Relaxed crystal structures

BaCaZn2O4 (P21/c), relaxed in r2SCAN:
{"group": "P2_1/c", "cell": {"a": 6.825, "b": 11.34, "c": 5.794, "beta": 89.92}, "sites": [["Ba", "4e", 0.3968, 0.3677, 0.7044], ["Ca", "4e", 0.9049, 0.3592, 0.6715], ["Zn", "4e", 0.1306, 0.3721, 0.2033], ["Zn", "4e", 0.6628, 0.3674, 0.2025], ["O", "4e", 0.3948, 0.4371, 0.238], ["O", "4e", 0.8943, 0.4644, 0.2783], ["O", "4e", 0.1145, 0.2596, 0.946], ["O", "4e", 0.6812, 0.2604, 0.9422]]}

NaLaZn2O4 (P21/c), relaxed in r2SCAN:
{"group": "P2_1/n", "cell": {"a": 6.485, "b": 10.96, "c": 5.753, "beta": 91.2}, "sites": [["Na", "4e", 0.375, 0.3584, 0.6341], ["La", "4e", 0.8767, 0.3541, 0.6409], ["Zn", "4e", 0.119, 0.3776, 0.1527], ["Zn", "4e", 0.625, 0.4033, 0.1131], ["O", "4e", 0.3648, 0.4797, 0.2083], ["O", "4e", 0.8793, 0.4696, 0.2614], ["O", "4e", 0.1212, 0.2581, 0.9067], ["O", "4e", 0.6286, 0.2577, 0.909]]}

SrCaZn2O4 (P21/c), relaxed in r2SCAN:
{"group": "P2_1/n", "cell": {"a": 6.529, "b": 11.016, "c": 5.729, "beta": 89.94}, "sites": [["Sr", "4e", 0.3738, 0.3644, 0.657], ["Ca", "4e", 0.8752, 0.3625, 0.6522], ["Zn", "4e", 0.1234, 0.3773, 0.1686], ["Zn", "4e", 0.6253, 0.3796, 0.1649], ["O", "4e", 0.3703, 0.4705, 0.2431], ["O", "4e", 0.8778, 0.4653, 0.2692], ["O", "4e", 0.1216, 0.2589, 0.9168], ["O", "4e", 0.6267, 0.2595, 0.9182]]}

SrYbZn2O4 (P21/c), relaxed in r2SCAN:
{"group": "P2_1/c", "cell": {"a": 6.599, "b": 10.909, "c": 5.673, "beta": 90.02}, "sites": [["Sr", "4e", 0.3784, 0.3573, 0.6226], ["Yb", "4e", 0.8784, 0.3547, 0.6247], ["Zn", "4e", 0.1174, 0.39, 0.1286], ["Zn", "4e", 0.6361, 0.3949, 0.1135], ["O", "4e", 0.3719, 0.4758, 0.2224], ["O", "4e", 0.8799, 0.4784, 0.2601], ["O", "4e", 0.1107, 0.2576, 0.8893], ["O", "4e", 0.6451, 0.2561, 0.8862]]}

NaSrLaZn3O6 (P212121), relaxed in r2SCAN:
{"group": "P2_12_12_1", "cell": {"a": 5.772, "b": 9.835, "c": 11.2}, "sites": [["Sr", "4a", 0.678, 0.2614, 0.1143], ["Na", "4a", 0.67, 0.5789, 0.1067], ["La", "4a", 0.6766, 0.9095, 0.1202], ["Zn", "4a", 0.19, 0.0828, 0.1312], ["Zn", "4a", 0.1887, 0.424, 0.1163], ["Zn", "4a", 0.1886, 0.7461, 0.123], ["O", "4a", 0.2527, 0.2582, 0.2097], ["O", "4a", 0.2552, 0.5815, 0.2167], ["O", "4a", 0.2694, 0.9128, 0.2111], ["O", "4a", 0.9307, 0.0777, 0.0185], ["O", "4a", 0.9426, 0.4208, -0.0009], ["O", "4a", 0.9332, 0.7494, 0.0102]]}

NaCaLaZn3O6 (P212121), relaxed in r2SCAN:
{"group": "P2_12_12_1", "cell": {"a": 5.666, "b": 9.698, "c": 10.899}, "sites": [["Ca", "4a", 0.6344, 0.2619, 0.106], ["Na", "4a", 0.633, 0.5777, 0.1068], ["La", "4a", 0.64, 0.9138, 0.1124], ["Zn", "4a", 0.1399, 0.0852, 0.1425], ["Zn", "4a", 0.1369, 0.4169, 0.1296], ["Zn", "4a", 0.1444, 0.7481, 0.1346], ["O", "4a", 0.255, 0.2557, 0.2201], ["O", "4a", 0.2277, 0.5816, 0.225], ["O", "4a", 0.247, 0.9127, 0.2249], ["O", "4a", 0.8965, 0.0885, 0.0141], ["O", "4a", 0.904, 0.411, -0.0001], ["O", "4a", 0.9009, 0.7506, 0.0082]]}

NaCaDyZn3O6 (P212121), relaxed in r2SCAN:
{"group": "P2_12_12_1", "cell": {"a": 5.556, "b": 9.426, "c": 10.712}, "sites": [["Ca", "4a", 0.6254, 0.2607, 0.1076], ["Na", "4a", 0.6271, 0.5793, 0.1075], ["Dy", "4a", 0.6308, 0.9109, 0.1073], ["Zn", "4a", 0.1275, 0.0827, 0.1466], ["Zn", "4a", 0.1352, 0.4195, 0.1312], ["Zn", "4a", 0.1317, 0.749, 0.1393], ["O", "4a", 0.2449, 0.2587, 0.232], ["O", "4a", 0.2217, 0.5797, 0.2387], ["O", "4a", 0.275, 0.9129, 0.2246], ["O", "4a", 0.8852, 0.0795, 0.0117], ["O", "4a", 0.9001, 0.4166, -0.0029], ["O", "4a", 0.8951, 0.7521, 0.0052]]}

NaCaLuZn3O6 (P212121), relaxed in r2SCAN:
{"group": "P2_12_12_1", "cell": {"a": 5.529, "b": 9.351, "c": 10.677}, "sites": [["Ca", "4a", 0.6233, 0.2603, 0.1082], ["Na", "4a", 0.6251, 0.5799, 0.1079], ["Lu", "4a", 0.6277, 0.91, 0.106], ["Zn", "4a", 0.1253, 0.0819, 0.1472], ["Zn", "4a", 0.135, 0.4206, 0.1314], ["Zn", "4a", 0.1282, 0.7496, 0.1403], ["O", "4a", 0.2421, 0.26, 0.2352], ["O", "4a", 0.2219, 0.5792, 0.2416], ["O", "4a", 0.2823, 0.9132, 0.2241], ["O", "4a", 0.8825, 0.077, 0.0114], ["O", "4a", 0.8993, 0.4181, -0.0036], ["O", "4a", 0.8939, 0.7516, 0.004]]}

NaSrLaZn3O6 (P1), relaxed in r2SCAN:
{"group": "P1", "cell": {"a": 5.608, "b": 5.635, "c": 6.44, "alpha": 89.29, "beta": 91.45, "gamma": 120.63}, "sites": [["Sr", "1a", 0.35, 0, 0.8333], ["Na", "1a", -0.0031, 0.3468, 0.1289], ["La", "1a", 0.6537, 0.6521, 0.4464], ["Zn", "1a", 0.401, -0.0047, 0.3096], ["Zn", "1a", -0.0048, 0.3959, 0.6341], ["Zn", "1a", 0.593, 0.5935, -0.0382], ["O", "1a", 0.3993, 0.3022, 0.1842], ["O", "1a", 0.6626, 0.0634, 0.5488], ["O", "1a", 0.8972, 0.5829, 0.8442], ["O", "1a", 0.334, 0.416, 0.7175], ["O", "1a", 0.0731, 0.6672, 0.4014], ["O", "1a", 0.6047, 0.8901, 0.112]]}

NaSrLaZn3O6 (Pna21), relaxed in r2SCAN:
{"group": "Pna2_1", "cell": {"a": 5.795, "b": 11.194, "c": 9.84}, "sites": [["Sr", "4a", 0.6815, 0.3668, 0.258], ["Na", "4a", 0.676, 0.3644, 0.5741], ["La", "4a", 0.6817, 0.3685, 0.9062], ["Zn", "4a", 0.1935, 0.3803, 0.0833], ["Zn", "4a", 0.1952, 0.3645, 0.4248], ["Zn", "4a", 0.1954, 0.37, 0.7312], ["O", "4a", 0.2564, 0.4618, 0.2533], ["O", "4a", 0.2534, 0.4727, 0.5772], ["O", "4a", 0.2718, 0.4522, 0.908], ["O", "4a", 0.944, 0.2598, 0.0725], ["O", "4a", 0.9384, 0.2586, 0.4156], ["O", "4a", 0.9409, 0.2593, 0.753]]}
